Relaxed point defects in BaMg8Al4 (I4/mmm)

Each is one defect in a periodic cell, named by the atoms that it adds and removes. Nearby atoms may have rearranged, and its site needn't be the most stable one. Unless it was free, the lattice is the bulk crystal's, which may come from another functional.

One interstitial N atom (Al20Ba5Mg40N), relaxed in r2SCAN with the lattice free:
66
Lattice="0 -10.1189 0 -5.0594 5.0595 14.2384 -20.2378 0 28.4768" pbc="T T T"
Mg -1.467 -5.054 2.822
Al -2.518 -7.584 4.257
Al -2.518 -2.525 4.257
Mg -2.808 -5.054 5.688
Mg -3.57 0.005 5.691
Mg -5.048 -8.633 8.557
Ba -5.048 -5.054 8.593
Mg -5.048 -1.476 8.557
Mg -7.12 -5.054 11.376
N -5.048 -5.054 11.376
Mg -5.048 -2.982 11.376
Mg -6.523 0.005 11.376
Mg -5.048 2.992 11.376
Al -7.604 -7.61 12.776
Al -7.604 -2.499 12.776
Mg -8.626 -5.054 14.195
Ba -5.048 -5.054 14.159
Mg -5.048 -1.476 14.195
Mg -7.864 0.005 14.215
Mg -5.048 1.486 14.195
Al -7.577 -2.526 15.638
Al -7.577 2.536 15.638
Mg -10.108 -6.533 17.06
Mg -7.288 -5.054 17.063
Mg -10.108 -3.576 17.06
Ba -10.108 0.005 17.067
Al -12.637 -7.584 18.495
Al -12.637 -2.525 18.495
Mg -11.586 -5.054 19.93
Mg -10.108 -2.235 19.927
Mg -12.348 0.005 19.927
Mg -10.108 2.245 19.927
Al -12.636 -2.524 21.352
Al -12.636 2.534 21.352
Mg -15.167 -7.298 22.775
Mg -12.923 -5.054 22.775
Mg -15.167 -2.811 22.775
Mg -13.686 0.005 22.796
Al -12.663 -2.551 24.214
Al -12.663 2.561 24.214
Ba -15.167 -5.054 25.614
Mg -15.167 -1.47 25.614
Mg -18.154 0.005 25.614
Mg -15.167 1.48 25.614
Al -17.671 -7.558 27.014
Al -17.671 -2.551 27.014
Mg -16.648 0.005 28.433
Mg -17.411 -5.054 28.454
Mg -15.167 -2.811 28.454
Mg -15.167 2.821 28.454
Al -17.698 -2.524 29.877
Al -17.698 2.534 29.877
Mg -20.226 -7.874 31.302
Mg -18.748 -5.054 31.299
Mg -20.226 -2.235 31.302
Mg -17.986 0.005 31.302
Mg -20.226 -3.576 34.168
Ba -20.226 0.005 34.162
Mg -20.226 3.586 34.168
Al -22.757 -2.526 35.59
Al -22.757 2.536 35.59
Mg -21.708 -5.054 37.034
Mg -22.47 0.005 37.013
Al -22.73 -2.499 38.453
Al -22.73 2.509 38.453
Mg -23.811 0.005 39.853
